Relaxed crystal structures

Li7ScHf2N6 (P-31m), relaxed in r2SCAN:
{"group": "P-31m", "cell": {"a": 5.645, "c": 5.408}, "sites": [["Sc", "1a", 0, 0, 0], ["Hf", "2c", "1/3", "2/3", 0], ["N", "6k", 0.331, 0, 0.2288], ["Li", "6k", 0.3544, 0, 0.626], ["Li", "1b", 0, 0, 0.5]]}

Li13ScHf5N12 (P31m), relaxed in r2SCAN:
{"group": "P31m", "cell": {"a": 5.634, "c": 10.853}, "sites": [["Sc", "1a", 0, 0, -0.0067], ["Hf", "2b", "1/3", "2/3", -0.0039], ["Hf", "1a", 0, 0, 0.4998], ["Hf", "2b", "1/3", "2/3", 0.5016], ["N", "3c", 0.3255, 0, 0.1152], ["N", "3c", 0.6578, 0, 0.8873], ["N", "3c", 0.3354, 0, 0.6086], ["N", "3c", 0.6734, 0, 0.3868], ["Li", "3c", 0.3538, 0, 0.3098], ["Li", "3c", 0.6431, 0, 0.1822], ["Li", "3c", 0.3295, 0, 0.8104], ["Li", "3c", 0.664, 0, 0.6941], ["Li", "1a", 0, 0, 0.2277]]}

Li2ScHfN3 (P21/m), relaxed in r2SCAN:
{"group": "P2_1/m", "cell": {"a": 5.588, "b": 3.225, "c": 8.232, "beta": 103.08}, "sites": [["Hf", "2e", 0.1431, 0.25, 0.1717], ["Sc", "2e", 0.6376, 0.75, 0.1676], ["N", "2e", 0.7566, 0.25, -0.0026], ["N", "2e", 0.5156, 0.25, 0.3103], ["N", "2e", 0.025, 0.75, 0.3115], ["Li", "2e", 0.8834, 0.25, 0.4201], ["Li", "2e", 0.3973, 0.75, 0.4215]]}

Li2ScHfN3 (P21/c), relaxed in r2SCAN:
{"group": "P2_1/c", "cell": {"a": 8.23, "b": 6.449, "c": 5.587, "beta": 103.05}, "sites": [["Hf", "4e", 0.172, 0.1216, 0.1383], ["Sc", "4e", 0.1672, 0.6268, 0.14], ["N", "4e", 0.001, 0.1239, 0.7564], ["N", "4e", 0.3103, 0.1291, 0.5157], ["N", "4e", 0.3119, 0.6207, 0.5258], ["Li", "4e", 0.4223, 0.1197, 0.8827], ["Li", "4e", 0.4196, 0.6304, 0.898]]}

Li2ScHfN3 (P2/m), relaxed in r2SCAN:
{"group": "P2/m", "cell": {"a": 5.582, "b": 3.224, "c": 16.468, "beta": 103.09}, "sites": [["Hf", "1a", 0, 0, 0], ["Hf", "1e", 0.5, 0.5, 0], ["Sc", "1c", 0, 0, 0.5], ["Sc", "1h", 0.5, 0.5, 0.5], ["Hf", "2m", 0.2206, 0, 0.3334], ["Sc", "2n", 0.7248, 0.5, 0.3361], ["N", "2m", 0.384, 0, 0.0755], ["N", "2n", 0.8833, 0.5, 0.0751], ["N", "2m", 0.8486, 0, 0.264], ["N", "2n", 0.3374, 0.5, 0.2643], ["N", "2m", 0.6107, 0, 0.4201], ["N", "2n", 0.1156, 0.5, 0.4194], ["Li", "2m", 0.7547, 0, 0.1295], ["Li", "2n", 0.2523, 0.5, 0.1304], ["Li", "2m", 0.4803, 0, 0.21], ["Li", "2n", 0.9662, 0.5, 0.2086]]}
